Relaxed structures from a DFT study of H2S adsorbed on bare Pd(111)

They can include metastable forms and reference structures, such as a clean host or a free molecule. Learned potentials proposed many of the starting structures, and made any amorphous part.

A slab (H2Pd64S), relaxed in r2SCAN+rVV10 with the first 32 atoms held:
67
Lattice="11.0037 0 0 -5.5019 9.5295 0 0 0 24" pbc="T T F"
Pd 0 1.589 5
Pd 2.751 1.589 5
Pd 5.503 1.589 5
Pd 8.254 1.589 5
Pd -1.375 3.971 5
Pd 1.375 3.971 5
Pd 4.127 3.971 5
Pd 6.878 3.971 5
Pd -2.751 6.354 5
Pd 0 6.354 5
Pd 2.751 6.354 5
Pd 5.503 6.354 5
Pd -4.127 8.736 5
Pd -1.375 8.736 5
Pd 1.375 8.736 5
Pd 4.127 8.736 5
Pd 1.375 0.794 7.246
Pd 4.127 0.794 7.246
Pd 6.878 0.794 7.246
Pd 9.629 0.794 7.246
Pd 0 3.177 7.246
Pd 2.751 3.177 7.246
Pd 5.503 3.177 7.246
Pd 8.254 3.177 7.246
Pd -1.375 5.559 7.246
Pd 1.375 5.559 7.246
Pd 4.127 5.559 7.246
Pd 6.878 5.559 7.246
Pd -2.751 7.942 7.246
Pd 0 7.942 7.246
Pd 2.751 7.942 7.246
Pd 5.503 7.942 7.246
Pd 2.753 0.001 9.479
Pd 8.255 0 9.479
Pd -1.375 2.384 9.478
Pd 1.377 2.382 9.478
Pd 4.129 2.383 9.478
Pd 6.881 2.384 9.476
Pd -2.747 4.775 9.498
Pd 0.004 4.764 9.479
Pd 2.753 4.766 9.478
Pd 5.504 4.764 9.478
Pd -4.115 7.143 9.501
Pd -1.384 7.139 9.505
Pd 1.374 7.147 9.479
Pd 4.131 7.147 9.478
Pd -5.499 9.527 9.478
Pd 0 9.527 9.476
Pd 0.01 1.585 11.737
Pd 2.761 1.589 11.735
Pd 5.513 1.585 11.732
Pd 8.264 1.58 11.739
Pd -1.356 3.948 11.732
Pd 6.879 3.946 11.731
Pd 1.387 3.966 11.739
Pd 4.135 3.966 11.736
Pd 2.761 6.349 11.737
Pd 0.03 6.351 11.738
Pd 5.489 6.353 11.734
Pd 1.389 8.733 11.737
Pd 4.132 8.734 11.742
Pd -4.13 8.751 11.735
Pd -1.353 8.75 11.733
Pd -2.746 6.349 11.823
S -2.773 6.341 14.115
H -2.78 5.015 14.387
H 6.907 6.45 14.377

A slab (H2Pd64S), relaxed in r2SCAN+rVV10 with the first 32 atoms held:
67
Lattice="11.0037 0 0 -5.5019 9.5295 0 0 0 24" pbc="T T F"
Pd 0 1.589 5
Pd 2.751 1.589 5
Pd 5.503 1.589 5
Pd 8.254 1.589 5
Pd -1.375 3.971 5
Pd 1.375 3.971 5
Pd 4.127 3.971 5
Pd 6.878 3.971 5
Pd -2.751 6.354 5
Pd 0 6.354 5
Pd 2.751 6.354 5
Pd 5.503 6.354 5
Pd -4.127 8.736 5
Pd -1.375 8.736 5
Pd 1.375 8.736 5
Pd 4.127 8.736 5
Pd 1.375 0.794 7.246
Pd 4.127 0.794 7.246
Pd 6.878 0.794 7.246
Pd 9.629 0.794 7.246
Pd 0 3.177 7.246
Pd 2.751 3.177 7.246
Pd 5.503 3.177 7.246
Pd 8.254 3.177 7.246
Pd -1.375 5.559 7.246
Pd 1.375 5.559 7.246
Pd 4.127 5.559 7.246
Pd 6.878 5.559 7.246
Pd -2.751 7.942 7.246
Pd 0 7.942 7.246
Pd 2.751 7.942 7.246
Pd 5.503 7.942 7.246
Pd 0.004 0 9.478
Pd 8.251 0 9.479
Pd -1.373 2.382 9.479
Pd 1.378 2.381 9.478
Pd 4.129 2.384 9.478
Pd 6.878 2.38 9.476
Pd -2.748 4.767 9.476
Pd 0.001 4.767 9.478
Pd 2.752 4.765 9.478
Pd 5.504 4.765 9.479
Pd -4.125 7.147 9.478
Pd 1.379 7.147 9.479
Pd 4.129 7.148 9.478
Pd -1.371 7.157 9.498
Pd -2.739 9.525 9.501
Pd -0.008 9.522 9.505
Pd 0.006 1.587 11.742
Pd 2.747 1.605 11.734
Pd 5.524 1.603 11.733
Pd 8.266 1.587 11.737
Pd -1.365 3.962 11.739
Pd 1.385 3.968 11.737
Pd 4.136 3.971 11.735
Pd 6.888 3.968 11.732
Pd -2.749 6.329 11.732
Pd 0.019 6.331 11.733
Pd 2.763 6.349 11.739
Pd 5.51 6.349 11.736
Pd -4.14 8.736 11.734
Pd 1.405 8.733 11.738
Pd 4.137 8.731 11.737
Pd -1.371 8.732 11.824
S -1.405 8.729 14.115
H -1.512 7.407 14.389
H -2.718 8.936 14.373

A slab (H2Pd64S), relaxed in rev-vdW-DF2 with the first 32 atoms held:
67
Lattice="11.0752 0 0 -5.5376 9.5914 0 0 0 24.156" pbc="T T F"
Pd 0 1.599 5.033
Pd 2.769 1.599 5.033
Pd 5.539 1.599 5.033
Pd 8.308 1.599 5.033
Pd -1.384 3.997 5.033
Pd 1.384 3.997 5.033
Pd 4.154 3.997 5.033
Pd 6.923 3.997 5.033
Pd -2.769 6.395 5.033
Pd 0 6.395 5.033
Pd 2.769 6.395 5.033
Pd 5.539 6.395 5.033
Pd -4.154 8.793 5.033
Pd -1.384 8.793 5.033
Pd 1.384 8.793 5.033
Pd 4.154 8.793 5.033
Pd 1.384 0.799 7.293
Pd 4.154 0.799 7.293
Pd 6.923 0.799 7.293
Pd 9.692 0.799 7.293
Pd 0 3.198 7.293
Pd 2.769 3.198 7.293
Pd 5.539 3.198 7.293
Pd 8.308 3.198 7.293
Pd -1.384 5.595 7.293
Pd 1.384 5.595 7.293
Pd 4.154 5.595 7.293
Pd 6.923 5.595 7.293
Pd -2.769 7.994 7.293
Pd 0 7.994 7.293
Pd 2.769 7.994 7.293
Pd 5.539 7.994 7.293
Pd 0 0.002 9.538
Pd 8.302 0.002 9.539
Pd -1.386 2.399 9.54
Pd 1.383 2.398 9.537
Pd 4.152 2.401 9.537
Pd 6.92 2.397 9.536
Pd -2.769 4.799 9.536
Pd -0.003 4.799 9.538
Pd 2.766 4.798 9.539
Pd 5.536 4.798 9.539
Pd -4.155 7.195 9.538
Pd 1.384 7.196 9.538
Pd 4.152 7.196 9.539
Pd -1.385 7.206 9.557
Pd -2.761 9.589 9.56
Pd -0.012 9.586 9.564
Pd -0.001 1.601 11.813
Pd 2.76 1.617 11.803
Pd 5.551 1.617 11.802
Pd 8.312 1.6 11.809
Pd -1.381 3.993 11.811
Pd 1.387 3.998 11.809
Pd 4.156 4.001 11.807
Pd 6.926 3.997 11.804
Pd -2.774 6.375 11.801
Pd 0.012 6.378 11.802
Pd 2.773 6.394 11.81
Pd 5.539 6.394 11.808
Pd -4.171 8.796 11.804
Pd 1.406 8.793 11.808
Pd 4.156 8.792 11.809
Pd -1.387 8.792 11.901
S -1.403 8.792 14.219
H -1.496 7.457 14.487
H -2.731 8.979 14.476

A slab (H2Pd64S), relaxed in vdW-DF2 with the first 32 atoms held:
67
Lattice="11.5682 0 0 -5.7841 10.0183 0 0 0 25.2312" pbc="T T F"
Pd 0 1.671 5.256
Pd 2.892 1.671 5.256
Pd 5.785 1.671 5.256
Pd 8.677 1.671 5.256
Pd -1.446 4.175 5.256
Pd 1.445 4.175 5.256
Pd 4.339 4.175 5.256
Pd 7.231 4.175 5.256
Pd -2.892 6.68 5.256
Pd 0 6.68 5.256
Pd 2.892 6.68 5.256
Pd 5.785 6.68 5.256
Pd -4.339 9.184 5.256
Pd -1.446 9.184 5.256
Pd 1.445 9.184 5.256
Pd 4.339 9.184 5.256
Pd 1.445 0.835 7.618
Pd 4.339 0.835 7.618
Pd 7.231 0.835 7.618
Pd 10.123 0.835 7.618
Pd 0 3.34 7.618
Pd 2.892 3.34 7.618
Pd 5.785 3.34 7.618
Pd 8.677 3.34 7.618
Pd -1.446 5.844 7.618
Pd 1.445 5.844 7.618
Pd 4.339 5.844 7.618
Pd 7.231 5.844 7.618
Pd -2.892 8.349 7.618
Pd 0 8.349 7.618
Pd 2.892 8.349 7.618
Pd 5.785 8.349 7.618
Pd 0.004 0.001 9.957
Pd 8.672 0.002 9.958
Pd -1.446 2.505 9.96
Pd 1.447 2.502 9.957
Pd 4.338 2.507 9.957
Pd 7.229 2.503 9.955
Pd -2.89 5.012 9.955
Pd -0.002 5.013 9.957
Pd 2.891 5.01 9.959
Pd 5.785 5.01 9.96
Pd -4.338 7.515 9.957
Pd -1.444 7.532 9.989
Pd 1.448 7.515 9.958
Pd 4.338 7.516 9.959
Pd -2.876 10.012 9.994
Pd -0.014 10.008 9.994
Pd 0.003 1.67 12.334
Pd 2.883 1.693 12.324
Pd 5.807 1.692 12.316
Pd 8.688 1.669 12.329
Pd -1.437 4.166 12.331
Pd 1.453 4.173 12.329
Pd 4.345 4.177 12.328
Pd 7.239 4.172 12.325
Pd -2.896 6.651 12.315
Pd 0.02 6.652 12.32
Pd 2.902 6.675 12.332
Pd 5.788 6.675 12.329
Pd -4.361 9.184 12.322
Pd 1.48 9.182 12.325
Pd 4.345 9.181 12.329
Pd -1.444 9.181 12.46
S -1.409 9.228 14.912
H -1.263 7.912 15.206
H -2.733 9.202 15.204

A slab (H2Pd64S), relaxed in RPBE with the first 32 atoms held:
67
Lattice="11.2557 0 0 -5.6278 9.7477 0 0 0 24.5496" pbc="T T F"
Pd 0 1.625 5.114
Pd 2.814 1.625 5.114
Pd 5.629 1.625 5.114
Pd 8.443 1.625 5.114
Pd -1.406 4.062 5.114
Pd 1.407 4.062 5.114
Pd 4.221 4.062 5.114
Pd 7.036 4.062 5.114
Pd -2.814 6.5 5.114
Pd 0 6.5 5.114
Pd 2.814 6.5 5.114
Pd 5.629 6.5 5.114
Pd -4.221 8.936 5.114
Pd -1.407 8.936 5.114
Pd 1.407 8.936 5.114
Pd 4.221 8.936 5.114
Pd 1.407 0.812 7.412
Pd 4.221 0.812 7.412
Pd 7.035 0.812 7.412
Pd 9.85 0.812 7.412
Pd 0 3.25 7.412
Pd 2.814 3.25 7.412
Pd 5.629 3.25 7.412
Pd 8.443 3.25 7.412
Pd -1.407 5.686 7.412
Pd 1.406 5.686 7.412
Pd 4.221 5.686 7.412
Pd 7.035 5.686 7.412
Pd -2.814 8.124 7.412
Pd 0 8.124 7.412
Pd 2.814 8.124 7.412
Pd 5.629 8.124 7.412
Pd 0 0.003 9.689
Pd 8.434 0.003 9.689
Pd 1.405 2.437 9.688
Pd 4.217 2.441 9.688
Pd 7.03 2.437 9.687
Pd 9.846 2.439 9.691
Pd -2.815 4.879 9.687
Pd -0.005 4.88 9.689
Pd 2.809 4.877 9.69
Pd 5.625 4.877 9.69
Pd -1.409 7.33 9.72
Pd 1.406 7.313 9.689
Pd 4.218 7.315 9.69
Pd 7.031 7.313 9.688
Pd -2.802 9.743 9.723
Pd -0.017 9.741 9.723
Pd -0.005 1.629 11.998
Pd 2.799 1.648 11.988
Pd 5.639 1.648 11.984
Pd 8.444 1.628 11.993
Pd -1.407 4.059 11.995
Pd 1.405 4.064 11.993
Pd 4.219 4.068 11.992
Pd 7.035 4.064 11.989
Pd -2.825 6.479 11.984
Pd 0.009 6.48 11.986
Pd 2.815 6.499 11.995
Pd 5.624 6.5 11.992
Pd -4.246 8.94 11.988
Pd 1.428 8.938 11.99
Pd 4.22 8.937 11.993
Pd -1.414 8.937 12.143
S -1.35 8.99 14.502
H -1.425 7.675 14.841
H -2.652 9.19 14.842
